Relaxed structures from a DFT study of vanadium on Mo's site in free-standing monolayer 2H-MoSe2

They can include metastable forms and reference structures, such as a clean host or a free molecule. Learned potentials proposed many of the starting structures, and made any amorphous part.

A slab (Mo35Se72V, charge +2, net moment 3 μB), relaxed in r2SCAN+rVV10:
108
Lattice="19.822 0 0 -9.911 17.1663 0 0 0 19" pbc="T T F"
Se 3.301 1.905 7.84
Se 6.609 1.909 7.84
Se 9.91 1.908 7.837
Se 13.211 1.909 7.84
Se 16.518 1.906 7.84
Se -1.657 4.784 7.832
Se 1.654 4.784 7.833
Se 4.958 4.768 7.841
Se 8.259 4.768 7.84
Se 11.56 4.768 7.84
Se 14.861 4.769 7.84
Se -3.307 7.631 7.84
Se -0.001 7.633 7.841
Se 3.305 7.63 7.84
Se 6.608 7.627 7.837
Se 9.91 7.627 7.84
Se 13.212 7.628 7.837
Se -4.956 10.486 7.84
Se -1.652 10.49 7.838
Se 1.651 10.49 7.838
Se 4.954 10.486 7.84
Se 8.259 10.485 7.84
Se 11.561 10.486 7.84
Se -6.595 13.339 7.833
Se -3.301 13.348 7.841
Se 0 13.35 7.838
Se 3.3 13.348 7.841
Se 6.594 13.34 7.833
Se 9.911 13.352 7.839
Se -4.94 16.206 7.833
Se -1.649 16.212 7.84
Se 1.648 16.213 7.84
Se 4.939 16.206 7.832
Se -0.001 1.897 7.882
Se -8.268 16.215 7.882
Se 8.266 16.217 7.883
Mo 6.608 0.001 9.5
Mo 9.91 0.004 9.5
Mo 13.212 0.002 9.5
Mo -1.665 2.895 9.5
Mo 1.664 2.894 9.5
Mo 4.952 2.858 9.5
Mo 8.261 2.859 9.5
Mo 11.559 2.859 9.5
Mo 14.868 2.859 9.5
Mo -0.002 5.72 9.5
Mo 3.305 5.721 9.5
Mo 6.607 5.724 9.5
Mo 9.91 5.721 9.5
Mo 13.212 5.724 9.5
Mo 16.514 5.722 9.5
Mo -1.655 8.585 9.5
Mo 1.652 8.585 9.5
Mo 4.959 8.58 9.5
Mo 8.256 8.579 9.5
Mo 11.564 8.58 9.5
Mo 14.861 8.58 9.5
Mo -3.303 11.44 9.5
Mo -0.001 11.443 9.5
Mo 3.301 11.44 9.5
Mo 6.607 11.44 9.5
Mo 9.91 11.447 9.5
Mo 13.212 11.44 9.5
Mo -8.237 14.275 9.5
Mo -4.957 14.304 9.5
Mo -1.649 14.304 9.5
Mo 1.648 14.304 9.5
Mo 4.956 14.305 9.5
Mo 8.236 14.276 9.5
V -9.911 17.164 9.5
Mo -6.572 17.158 9.5
Mo 6.57 17.159 9.5
Se -0.001 1.897 11.117
Se -8.267 16.215 11.118
Se 8.267 16.216 11.117
Se 3.301 1.905 11.16
Se 6.609 1.909 11.16
Se 9.91 1.908 11.163
Se 13.211 1.909 11.159
Se 16.518 1.906 11.16
Se -1.657 4.784 11.167
Se 1.653 4.784 11.167
Se 4.958 4.768 11.159
Se 8.259 4.768 11.159
Se 11.56 4.768 11.159
Se 14.861 4.769 11.159
Se -3.308 7.631 11.159
Se -0.001 7.633 11.158
Se 3.305 7.63 11.159
Se 6.608 7.627 11.163
Se 9.91 7.627 11.159
Se 13.212 7.628 11.163
Se -4.956 10.486 11.16
Se -1.652 10.49 11.161
Se 1.65 10.49 11.161
Se 4.954 10.486 11.159
Se 8.259 10.485 11.159
Se 11.561 10.485 11.159
Se -6.595 13.339 11.167
Se -3.3 13.348 11.159
Se 0 13.35 11.161
Se 3.3 13.348 11.158
Se 6.594 13.339 11.166
Se 9.91 13.351 11.162
Se -4.94 16.206 11.168
Se -1.649 16.212 11.16
Se 1.648 16.213 11.159
Se 4.938 16.206 11.167

A slab (Mo35Se72V, charge +2, net moment 1 μB), relaxed in r2SCAN+rVV10:
108
Lattice="19.822 0 0 -9.911 17.1663 0 0 0 19" pbc="T T F"
Se 3.311 1.911 7.829
Se 6.612 1.91 7.842
Se 9.912 1.907 7.838
Se 13.213 1.909 7.842
Se 16.523 1.906 7.843
Se -1.653 4.784 7.831
Se 1.657 4.772 7.842
Se 4.96 4.77 7.841
Se 8.26 4.769 7.839
Se 11.563 4.77 7.841
Se 14.865 4.768 7.838
Se -3.304 7.631 7.843
Se 0.003 7.631 7.84
Se 3.304 7.631 7.838
Se 6.609 7.63 7.838
Se 9.913 7.627 7.841
Se 13.213 7.628 7.837
Se -4.954 10.487 7.842
Se -1.652 10.49 7.838
Se 1.652 10.491 7.839
Se 4.956 10.485 7.84
Se 8.26 10.487 7.841
Se 11.563 10.489 7.838
Se -6.593 13.342 7.83
Se 0.001 13.349 7.839
Se 3.299 13.349 7.843
Se 6.592 13.34 7.827
Se -3.299 13.353 7.841
Se 9.913 13.355 7.845
Se -4.949 16.213 7.842
Se -1.65 16.212 7.838
Se 1.649 16.215 7.84
Se 4.938 16.203 7.828
Se 0.001 1.89 7.875
Se -8.272 16.221 7.875
Se 8.27 16.218 7.892
V 0.028 0.015 9.499
Mo 3.318 0.018 9.5
Mo 6.614 0.001 9.5
Mo 9.909 0.001 9.5
Mo -1.652 2.897 9.5
Mo 1.673 2.862 9.5
Mo 4.953 2.859 9.5
Mo 8.266 2.862 9.5
Mo 11.56 2.862 9.5
Mo 14.87 2.862 9.5
Mo -0.003 5.722 9.5
Mo 3.31 5.728 9.5
Mo 6.611 5.726 9.5
Mo 9.91 5.72 9.5
Mo 13.218 5.723 9.5
Mo 16.515 5.718 9.5
Mo -1.648 8.585 9.5
Mo 1.654 8.585 9.5
Mo 4.956 8.579 9.5
Mo 8.259 8.581 9.5
Mo 11.566 8.585 9.5
Mo 14.861 8.579 9.5
Mo -3.301 11.445 9.5
Mo -0.001 11.442 9.5
Mo 3.304 11.439 9.5
Mo 6.607 11.446 9.5
Mo 9.913 11.443 9.5
Mo 13.212 11.444 9.5
Mo -8.225 14.283 9.5
Mo -4.958 14.301 9.5
Mo -1.647 14.306 9.5
Mo 1.647 14.308 9.5
Mo 4.958 14.305 9.5
Mo 8.224 14.271 9.5
Mo 3.305 17.164 9.5
Mo 6.562 17.155 9.5
Se 0.001 1.89 11.125
Se -8.272 16.221 11.124
Se 8.271 16.218 11.108
Se 3.31 1.911 11.171
Se 6.612 1.91 11.159
Se 9.912 1.907 11.163
Se 13.213 1.909 11.158
Se 16.523 1.906 11.156
Se -1.653 4.784 11.169
Se 1.657 4.772 11.158
Se 4.96 4.77 11.159
Se 8.26 4.769 11.161
Se 11.564 4.77 11.16
Se 14.865 4.768 11.163
Se -3.304 7.631 11.158
Se 0.003 7.631 11.16
Se 3.304 7.631 11.162
Se 6.609 7.63 11.163
Se 9.913 7.627 11.159
Se 13.213 7.628 11.163
Se -4.954 10.487 11.158
Se -1.652 10.49 11.162
Se 1.652 10.491 11.161
Se 4.956 10.485 11.16
Se 8.259 10.488 11.159
Se 11.563 10.489 11.162
Se -6.594 13.342 11.171
Se 0.001 13.349 11.161
Se 3.299 13.349 11.157
Se 6.592 13.34 11.173
Se -3.299 13.353 11.159
Se 9.913 13.355 11.155
Se -4.95 16.213 11.159
Se -1.65 16.212 11.162
Se 1.649 16.215 11.16
Se 4.939 16.204 11.171

A slab (Mo35Se72V, net moment 1 μB), relaxed in r2SCAN+rVV10:
108
Lattice="19.822 0 0 -9.911 17.1663 0 0 0 19" pbc="T T F"
Se 3.31 1.91 7.836
Se 6.61 1.906 7.842
Se 9.911 1.906 7.842
Se 13.217 1.906 7.842
Se -1.647 4.782 7.829
Se 1.655 4.768 7.84
Se 4.956 4.77 7.844
Se 8.26 4.768 7.842
Se 11.564 4.767 7.844
Se 14.868 4.766 7.842
Se -3.303 7.629 7.845
Se 0.002 7.631 7.844
Se 3.304 7.631 7.84
Se 6.608 7.629 7.843
Se 9.911 7.628 7.842
Se 13.215 7.63 7.841
Se -4.956 10.492 7.842
Se -1.652 10.492 7.841
Se 1.652 10.49 7.843
Se 4.954 10.488 7.84
Se 8.258 10.489 7.844
Se 11.565 10.489 7.842
Se 3.304 13.349 7.844
Se 6.609 13.349 7.841
Se 9.912 13.344 7.836
Se -6.614 13.357 7.844
Se -3.306 13.353 7.842
Se -0.002 13.351 7.841
Se -4.964 16.215 7.844
Se -1.654 16.212 7.842
Se 1.652 16.212 7.845
Se 4.946 16.201 7.83
Se 0.004 1.876 7.884
Se 16.53 1.9 7.853
Se -8.289 16.23 7.856
Se 8.288 16.225 7.884
Mo 3.299 0.014 9.5
Mo 6.606 -0.001 9.5
Mo 9.91 0 9.5
Mo 13.221 -0.001 9.5
Mo -1.648 2.904 9.5
Mo 1.673 2.866 9.5
Mo 4.959 2.86 9.5
Mo 8.261 2.861 9.5
Mo 11.564 2.857 9.5
Mo 14.868 2.859 9.5
Mo -3.3 5.717 9.5
Mo -0.001 5.72 9.5
Mo 3.303 5.729 9.5
Mo 6.609 5.722 9.5
Mo 9.911 5.721 9.5
Mo 13.218 5.723 9.5
Mo -4.957 8.584 9.499
Mo -1.65 8.586 9.499
Mo 1.654 8.583 9.5
Mo 4.954 8.583 9.5
Mo 8.26 8.581 9.5
Mo 11.563 8.581 9.5
Mo -6.608 11.445 9.5
Mo -3.304 11.444 9.499
Mo -0.001 11.444 9.499
Mo 3.305 11.442 9.5
Mo 6.601 11.441 9.5
Mo 9.914 11.442 9.5
Mo -4.957 14.306 9.5
Mo -1.652 14.305 9.499
Mo 1.65 14.302 9.5
Mo 4.956 14.306 9.5
Mo 8.266 14.285 9.5
Mo 11.548 14.302 9.5
V -9.867 17.141 9.5
Mo 6.573 17.141 9.501
Se 0.004 1.876 11.116
Se 16.53 1.901 11.148
Se -8.288 16.229 11.144
Se 8.288 16.225 11.117
Se 3.31 1.91 11.163
Se 6.61 1.906 11.157
Se 9.911 1.906 11.158
Se 13.217 1.906 11.158
Se -1.647 4.783 11.17
Se 1.655 4.768 11.159
Se 4.956 4.77 11.155
Se 8.26 4.768 11.157
Se 11.564 4.767 11.155
Se 14.868 4.767 11.158
Se -3.303 7.63 11.154
Se 0.002 7.631 11.155
Se 3.304 7.631 11.159
Se 6.608 7.629 11.157
Se 9.911 7.628 11.157
Se 13.215 7.63 11.158
Se -4.956 10.492 11.157
Se -1.652 10.492 11.157
Se 1.652 10.49 11.157
Se 4.954 10.488 11.159
Se 8.258 10.489 11.156
Se 11.565 10.488 11.157
Se 3.303 13.349 11.156
Se 6.609 13.349 11.159
Se 9.912 13.344 11.164
Se -6.614 13.357 11.155
Se -3.306 13.352 11.157
Se -0.002 13.351 11.158
Se -4.964 16.215 11.155
Se -1.654 16.212 11.157
Se 1.652 16.212 11.155
Se 4.945 16.201 11.171

A slab (Mo35Se72V, charge +1, net moment 2 μB), relaxed in r2SCAN+rVV10:
108
Lattice="19.822 0 0 -9.911 17.1663 0 0 0 19" pbc="T T F"
Se 3.313 1.912 7.832
Se 6.612 1.907 7.842
Se 9.91 1.909 7.84
Se 13.213 1.909 7.842
Se 16.522 1.905 7.844
Se -1.65 4.783 7.834
Se 1.657 4.768 7.844
Se 4.958 4.772 7.842
Se 8.261 4.769 7.839
Se 11.562 4.768 7.842
Se 14.863 4.769 7.84
Se -3.305 7.629 7.843
Se 0.002 7.632 7.841
Se 3.306 7.631 7.839
Se 6.608 7.627 7.84
Se 9.911 7.628 7.842
Se 13.214 7.629 7.838
Se -4.956 10.489 7.843
Se -1.65 10.491 7.839
Se 1.651 10.488 7.841
Se 4.954 10.486 7.842
Se 8.26 10.488 7.842
Se 11.562 10.487 7.84
Se -6.593 13.344 7.833
Se 3.3 13.349 7.843
Se 6.591 13.338 7.83
Se -3.3 13.351 7.842
Se -0.001 13.351 7.841
Se 9.911 13.356 7.845
Se -4.952 16.216 7.844
Se -1.648 16.213 7.838
Se 1.648 16.212 7.841
Se 4.937 16.205 7.831
Se 0 1.89 7.874
Se -8.274 16.22 7.874
Se 8.272 16.219 7.894
V 0.035 0.019 9.5
Mo 3.311 0.018 9.5
Mo 9.91 0.002 9.5
Mo 13.212 0 9.5
Mo -1.657 2.895 9.5
Mo 1.671 2.857 9.5
Mo 4.958 2.862 9.5
Mo 8.261 2.864 9.5
Mo 11.561 2.859 9.5
Mo 14.87 2.862 9.5
Mo 0 5.723 9.5
Mo 3.307 5.729 9.5
Mo 6.611 5.721 9.5
Mo 9.911 5.722 9.5
Mo 13.214 5.725 9.5
Mo 16.516 5.717 9.5
Mo -1.651 8.586 9.5
Mo 1.655 8.582 9.5
Mo 4.957 8.581 9.5
Mo 8.257 8.582 9.5
Mo 11.566 8.581 9.5
Mo 14.863 8.581 9.499
Mo -3.3 11.442 9.499
Mo 0 11.444 9.499
Mo 3.302 11.441 9.5
Mo 6.607 11.441 9.5
Mo 9.913 11.445 9.5
Mo 13.21 11.445 9.5
Mo -8.23 14.283 9.5
Mo -4.954 14.304 9.5
Mo -1.65 14.308 9.499
Mo 1.649 14.305 9.5
Mo 4.957 14.305 9.5
Mo 8.225 14.273 9.5
Mo -3.295 17.164 9.5
Mo 6.563 17.154 9.5
Se -0.001 1.89 11.126
Se -8.274 16.22 11.126
Se 8.272 16.219 11.107
Se 3.314 1.912 11.167
Se 6.612 1.907 11.157
Se 9.91 1.909 11.159
Se 13.213 1.909 11.158
Se 16.522 1.905 11.156
Se -1.651 4.784 11.166
Se 1.657 4.769 11.156
Se 4.958 4.772 11.158
Se 8.261 4.769 11.16
Se 11.562 4.768 11.157
Se 14.863 4.769 11.159
Se -3.305 7.629 11.156
Se 0.001 7.632 11.158
Se 3.306 7.631 11.161
Se 6.608 7.627 11.159
Se 9.911 7.628 11.157
Se 13.214 7.629 11.161
Se -4.956 10.489 11.156
Se -1.65 10.491 11.16
Se 1.651 10.489 11.158
Se 4.954 10.486 11.158
Se 8.26 10.488 11.158
Se 11.562 10.487 11.159
Se -6.592 13.344 11.166
Se 3.3 13.349 11.156
Se 6.591 13.338 11.17
Se -3.3 13.351 11.157
Se -0.001 13.351 11.158
Se 9.912 13.356 11.155
Se -4.952 16.216 11.156
Se -1.648 16.213 11.161
Se 1.648 16.212 11.158
Se 4.936 16.205 11.169

A slab (Mo35Se72V, charge +1), relaxed in r2SCAN+rVV10:
108
Lattice="19.822 0 0 -9.911 17.1663 0 0 0 19" pbc="T T F"
Se 3.31 1.914 7.832
Se 6.613 1.906 7.839
Se 9.909 1.906 7.84
Se 13.216 1.909 7.841
Se 16.529 1.9 7.85
Se -1.648 4.781 7.825
Se 1.654 4.764 7.841
Se 4.955 4.769 7.844
Se 8.26 4.771 7.84
Se 11.565 4.767 7.843
Se 14.865 4.766 7.841
Se -3.302 7.627 7.845
Se -0.001 7.628 7.843
Se 3.304 7.634 7.838
Se 6.609 7.629 7.842
Se 9.909 7.627 7.84
Se 13.215 7.632 7.841
Se -4.958 10.491 7.842
Se -1.653 10.494 7.84
Se 1.653 10.489 7.843
Se 4.952 10.489 7.838
Se 8.258 10.491 7.845
Se 11.567 10.486 7.839
Se 9.908 13.343 7.834
Se -6.615 13.359 7.846
Se -3.303 13.351 7.839
Se -0.004 13.351 7.841
Se 3.305 13.353 7.844
Se 6.612 13.351 7.84
Se -4.967 16.216 7.846
Se -1.653 16.214 7.841
Se 1.655 16.212 7.845
Se 4.946 16.203 7.825
Se -0.003 1.868 7.88
Se -8.288 16.228 7.851
Se 8.292 16.234 7.882
Mo 3.288 0.02 9.499
Mo 6.606 0.002 9.499
Mo 9.912 0 9.5
Mo 13.226 0.002 9.5
Mo -1.651 2.905 9.499
Mo 1.671 2.857 9.499
Mo 4.961 2.855 9.499
Mo 8.26 2.865 9.5
Mo 11.56 2.856 9.5
Mo 14.871 2.859 9.5
Mo -0.002 5.715 9.499
Mo 3.302 5.732 9.499
Mo 6.609 5.721 9.499
Mo 9.913 5.721 9.5
Mo 13.218 5.726 9.5
Mo 16.521 5.711 9.5
Mo -4.955 8.582 9.5
Mo -1.651 8.589 9.5
Mo 1.652 8.58 9.5
Mo 4.955 8.583 9.5
Mo 8.26 8.583 9.5
Mo 11.56 8.58 9.5
Mo -3.306 11.445 9.5
Mo 0.001 11.444 9.5
Mo 3.306 11.445 9.5
Mo 6.597 11.441 9.5
Mo 9.92 11.441 9.5
Mo 13.212 11.445 9.5
Mo -4.951 14.302 9.5
Mo -1.654 14.307 9.5
Mo 1.647 14.302 9.5
Mo 4.962 14.311 9.5
Mo 8.269 14.289 9.5
Mo 11.54 14.308 9.5
V -9.865 17.141 9.499
Mo 6.568 17.144 9.5
Se -0.002 1.869 11.118
Se 16.53 1.901 11.15
Se -8.288 16.229 11.148
Se 8.293 16.234 11.117
Se 3.31 1.914 11.166
Se 6.612 1.906 11.16
Se 9.909 1.906 11.159
Se 13.216 1.909 11.159
Se -1.648 4.781 11.174
Se 1.655 4.764 11.158
Se 4.954 4.769 11.155
Se 8.26 4.771 11.159
Se 11.565 4.767 11.156
Se 14.865 4.766 11.159
Se -3.302 7.627 11.155
Se -0.001 7.628 11.156
Se 3.304 7.633 11.161
Se 6.609 7.628 11.158
Se 9.909 7.627 11.159
Se 13.215 7.632 11.159
Se -4.958 10.491 11.158
Se -1.653 10.494 11.159
Se 1.653 10.489 11.157
Se 4.952 10.488 11.162
Se 8.258 10.491 11.155
Se 11.567 10.486 11.161
Se 9.908 13.343 11.166
Se -6.615 13.359 11.154
Se -3.303 13.351 11.161
Se -0.004 13.351 11.159
Se 3.305 13.353 11.156
Se 6.612 13.351 11.16
Se -4.967 16.216 11.152
Se -1.653 16.214 11.158
Se 1.655 16.212 11.155
Se 4.946 16.203 11.175

A slab (Mo35Se72V, charge +1, net moment 2 μB), relaxed in HSE06:
108
Lattice="19.6876 0 0 -9.8438 17.05 0 0 0 19" pbc="T T F"
Se 3.293 1.901 7.838
Se 6.568 1.896 7.849
Se 9.843 1.896 7.847
Se 13.123 1.896 7.849
Se 4.926 4.74 7.849
Se 8.206 4.737 7.847
Se 11.484 4.736 7.85
Se 14.763 4.738 7.847
Se -1.64 4.757 7.837
Se 0.002 7.581 7.849
Se 3.284 7.58 7.846
Se 6.564 7.576 7.847
Se 9.844 7.577 7.85
Se 13.124 7.577 7.846
Se -1.64 10.42 7.847
Se 1.64 10.418 7.848
Se 4.92 10.414 7.849
Se 8.204 10.416 7.849
Se 11.485 10.416 7.847
Se 6.541 13.244 7.833
Se -6.544 13.251 7.836
Se -3.277 13.261 7.85
Se -0.001 13.261 7.848
Se -1.638 16.103 7.846
Se 1.635 16.104 7.849
Se 4.897 16.092 7.833
Se 0.001 1.886 7.878
Se 16.41 1.892 7.857
Se 1.647 4.739 7.85
Se -3.283 7.579 7.851
Se -4.922 10.417 7.851
Se 3.276 13.258 7.851
Se 9.844 13.265 7.857
Se -8.21 16.108 7.878
Se -4.916 16.106 7.85
Se 8.206 16.104 7.9
V 0.036 0.02 9.5
Mo 3.293 0.021 9.5
Mo 6.571 0 9.5
Mo 9.842 0.003 9.5
Mo 13.124 -0.001 9.5
Mo 1.665 2.841 9.499
Mo 4.925 2.843 9.5
Mo 8.206 2.845 9.5
Mo 11.483 2.84 9.5
Mo 14.765 2.846 9.5
Mo -1.638 2.888 9.5
Mo -0.003 5.684 9.5
Mo 3.285 5.69 9.5
Mo 6.567 5.684 9.5
Mo 9.844 5.683 9.5
Mo 13.126 5.685 9.5
Mo 16.405 5.679 9.5
Mo -1.64 8.527 9.5
Mo 1.644 8.525 9.5
Mo 4.924 8.522 9.5
Mo 8.201 8.525 9.5
Mo 11.487 8.524 9.5
Mo 14.761 8.522 9.5
Mo -3.279 11.366 9.5
Mo 0 11.366 9.5
Mo 3.28 11.363 9.5
Mo 6.561 11.366 9.5
Mo 9.847 11.363 9.5
Mo 13.121 11.368 9.5
Mo -8.161 14.187 9.5
Mo -4.922 14.205 9.5
Mo -1.639 14.211 9.5
Mo 1.637 14.209 9.5
Mo 4.923 14.208 9.5
Mo 8.156 14.167 9.5
Mo 6.504 17.03 9.5
Se 0.002 1.886 11.121
Se 16.411 1.892 11.144
Se 1.647 4.739 11.149
Se -3.283 7.579 11.149
Se -4.922 10.417 11.149
Se 3.276 13.258 11.149
Se 9.844 13.265 11.143
Se -8.21 16.108 11.122
Se -4.916 16.107 11.149
Se 8.206 16.104 11.1
Se 3.293 1.901 11.161
Se 6.568 1.896 11.15
Se 9.843 1.896 11.153
Se 13.123 1.896 11.151
Se 4.926 4.74 11.15
Se 8.206 4.737 11.153
Se 11.484 4.736 11.151
Se 14.763 4.738 11.154
Se -1.64 4.757 11.163
Se 0.002 7.581 11.15
Se 3.284 7.579 11.153
Se 6.564 7.576 11.153
Se 9.844 7.577 11.15
Se 13.124 7.577 11.154
Se -1.64 10.42 11.153
Se 1.64 10.418 11.152
Se 4.92 10.414 11.151
Se 8.204 10.416 11.151
Se 11.485 10.416 11.153
Se 6.541 13.244 11.167
Se -6.544 13.251 11.164
Se -3.277 13.261 11.15
Se -0.001 13.261 11.152
Se -1.638 16.104 11.154
Se 1.635 16.104 11.151
Se 4.897 16.092 11.167

A slab (Mo35Se72V, charge +1), relaxed in HSE06:
108
Lattice="19.6876 0 0 -9.8438 17.05 0 0 0 19" pbc="T T F"
Se 3.291 1.9 7.838
Se 6.566 1.895 7.849
Se 9.842 1.896 7.846
Se 13.123 1.896 7.849
Se 4.924 4.739 7.849
Se 8.204 4.736 7.846
Se 11.483 4.736 7.849
Se 14.762 4.739 7.846
Se -1.639 4.752 7.835
Se 0.003 7.578 7.849
Se 3.283 7.578 7.846
Se 6.563 7.575 7.846
Se 9.843 7.576 7.848
Se 13.125 7.577 7.844
Se -1.64 10.42 7.846
Se 1.641 10.418 7.847
Se 4.922 10.416 7.849
Se 8.203 10.416 7.848
Se 11.485 10.414 7.845
Se -6.549 13.255 7.833
Se -3.28 13.263 7.849
Se 0 13.261 7.847
Se 6.548 13.251 7.83
Se -1.639 16.104 7.845
Se 1.638 16.104 7.849
Se 4.906 16.095 7.831
Se -0.001 1.874 7.878
Se 16.407 1.895 7.858
Se 1.644 4.732 7.851
Se -3.282 7.577 7.851
Se -4.923 10.419 7.85
Se 3.281 13.261 7.853
Se 9.845 13.26 7.857
Se -8.224 16.113 7.878
Se -4.924 16.108 7.85
Se 8.231 16.119 7.906
V 0.049 0.03 9.501
Mo 3.283 0.022 9.5
Mo 6.567 -0.002 9.499
Mo 9.842 0.003 9.499
Mo 1.661 2.833 9.501
Mo 4.923 2.842 9.499
Mo 8.205 2.844 9.499
Mo 11.482 2.839 9.499
Mo 14.763 2.848 9.5
Mo -1.641 2.886 9.501
Mo -0.004 5.679 9.5
Mo 3.283 5.688 9.499
Mo 6.566 5.683 9.499
Mo 9.843 5.682 9.498
Mo 13.126 5.686 9.499
Mo 16.407 5.676 9.5
Mo -1.639 8.527 9.499
Mo 1.644 8.524 9.499
Mo 4.924 8.522 9.499
Mo 8.2 8.523 9.499
Mo 11.488 8.523 9.498
Mo 14.761 8.522 9.498
Mo -3.279 11.366 9.498
Mo 0 11.367 9.498
Mo 3.282 11.363 9.499
Mo 6.563 11.371 9.499
Mo 9.848 11.36 9.499
Mo 13.119 11.371 9.499
Mo -8.166 14.185 9.5
Mo -4.928 14.207 9.499
Mo -1.639 14.212 9.498
Mo 1.638 14.21 9.499
Mo 4.933 14.214 9.5
Mo 8.163 14.166 9.5
Mo 3.285 17.048 9.5
Mo 6.506 17.035 9.501
Se 0 1.874 11.125
Se 6.567 1.895 11.149
Se 16.407 1.895 11.144
Se 1.645 4.733 11.149
Se 4.925 4.739 11.15
Se 11.483 4.736 11.149
Se -3.282 7.578 11.147
Se 0.002 7.579 11.149
Se 9.843 7.576 11.149
Se -4.922 10.419 11.147
Se 4.922 10.416 11.149
Se 8.203 10.415 11.15
Se -3.279 13.263 11.147
Se -0.001 13.261 11.15
Se 3.281 13.26 11.145
Se 9.845 13.259 11.143
Se -8.223 16.113 11.123
Se -4.923 16.108 11.148
Se 1.637 16.104 11.149
Se 8.231 16.118 11.096
Se 3.292 1.9 11.162
Se 9.842 1.895 11.152
Se 13.122 1.896 11.15
Se 8.204 4.736 11.151
Se 14.762 4.74 11.153
Se -1.639 4.753 11.166
Se 3.283 7.579 11.152
Se 6.563 7.575 11.152
Se 13.125 7.577 11.153
Se -1.64 10.42 11.151
Se 1.64 10.419 11.15
Se 11.486 10.414 11.152
Se -6.548 13.254 11.165
Se 6.548 13.25 11.17
Se -1.639 16.103 11.152
Se 4.905 16.095 11.17

A slab (Mo35Se72V, net moment 1 μB), relaxed in HSE06:
108
Lattice="19.6876 0 0 -9.8438 17.05 0 0 0 19" pbc="T T F"
Se 3.289 1.896 7.843
Se 9.844 1.894 7.849
Se 13.127 1.893 7.849
Se 1.645 4.74 7.848
Se 8.204 4.736 7.85
Se 14.768 4.735 7.849
Se -1.636 4.756 7.835
Se 3.282 7.581 7.848
Se 9.844 7.577 7.85
Se 13.126 7.578 7.849
Se -4.923 10.421 7.85
Se -1.642 10.421 7.849
Se 1.64 10.42 7.85
Se 4.92 10.417 7.848
Se -0.002 13.261 7.849
Se 6.561 13.255 7.848
Se 9.846 13.253 7.843
Se -1.643 16.103 7.85
Se 4.907 16.089 7.835
Se 0.006 1.871 7.893
Se 6.565 1.894 7.85
Se 16.419 1.887 7.862
Se 4.923 4.738 7.851
Se 11.486 4.735 7.852
Se -3.282 7.58 7.852
Se 0.002 7.582 7.851
Se 6.563 7.577 7.85
Se 8.202 10.417 7.851
Se 11.486 10.417 7.85
Se -6.568 13.265 7.851
Se -3.284 13.263 7.851
Se 3.279 13.257 7.851
Se -8.228 16.117 7.861
Se -4.928 16.105 7.851
Se 1.638 16.102 7.852
Se 8.226 16.109 7.893
Mo 3.281 0.013 9.5
Mo 6.562 0 9.5
Mo 9.842 0.001 9.5
Mo 4.925 2.841 9.5
Mo 8.206 2.842 9.5
Mo 11.486 2.838 9.5
Mo 14.766 2.841 9.5
Mo -1.634 2.893 9.5
Mo 1.666 2.851 9.5
Mo -3.278 5.68 9.5
Mo -0.001 5.685 9.5
Mo 3.281 5.691 9.5
Mo 6.565 5.684 9.5
Mo 9.845 5.683 9.5
Mo 13.129 5.684 9.5
Mo -4.924 8.526 9.5
Mo -1.64 8.528 9.5
Mo 1.643 8.526 9.5
Mo 4.921 8.525 9.5
Mo 8.204 8.523 9.5
Mo 11.485 8.522 9.5
Mo -6.563 11.367 9.5
Mo -3.282 11.367 9.5
Mo -0.001 11.367 9.5
Mo 3.281 11.363 9.5
Mo 6.556 11.363 9.5
Mo 9.846 11.364 9.5
Mo -4.925 14.21 9.5
Mo -1.642 14.209 9.5
Mo 1.638 14.206 9.5
Mo 4.92 14.208 9.5
Mo 8.208 14.181 9.5
Mo 11.473 14.202 9.5
V -9.797 17.023 9.5
Mo 3.286 17.048 9.5
Mo 6.522 17.018 9.5
Se 0.006 1.871 11.107
Se 6.565 1.894 11.15
Se 16.419 1.887 11.138
Se 4.923 4.738 11.149
Se 11.486 4.735 11.148
Se -3.282 7.58 11.148
Se 0.002 7.582 11.149
Se 6.563 7.577 11.15
Se 8.202 10.417 11.149
Se 11.486 10.417 11.15
Se -6.568 13.265 11.149
Se -3.284 13.263 11.149
Se 3.279 13.257 11.149
Se -8.228 16.117 11.139
Se -4.928 16.105 11.149
Se 1.638 16.102 11.148
Se 8.227 16.109 11.107
Se 3.289 1.896 11.157
Se 9.844 1.894 11.151
Se 13.127 1.893 11.151
Se 1.645 4.74 11.152
Se 8.204 4.736 11.15
Se 14.768 4.735 11.151
Se -1.636 4.756 11.165
Se 3.282 7.581 11.152
Se 9.844 7.577 11.15
Se 13.126 7.578 11.151
Se -4.923 10.421 11.15
Se -1.642 10.421 11.151
Se 1.64 10.42 11.15
Se 4.92 10.417 11.152
Se -0.002 13.261 11.151
Se 6.561 13.255 11.152
Se 9.846 13.253 11.157
Se -1.643 16.103 11.15
Se 4.907 16.089 11.165
